Relaxed crystal structures

Pd3Te4 (P-3m1), relaxed in r2SCAN+rVV10:
{"group": "P-3m1", "cell": {"a": 4.114, "c": 10.828}, "sites": [["Pd", "1a", 0, 0, 0], ["Pd", "2c", 0, 0, 0.2687], ["Te", "2d", "1/3", "2/3", 0.1359], ["Te", "2d", "1/3", "2/3", 0.6079]]}
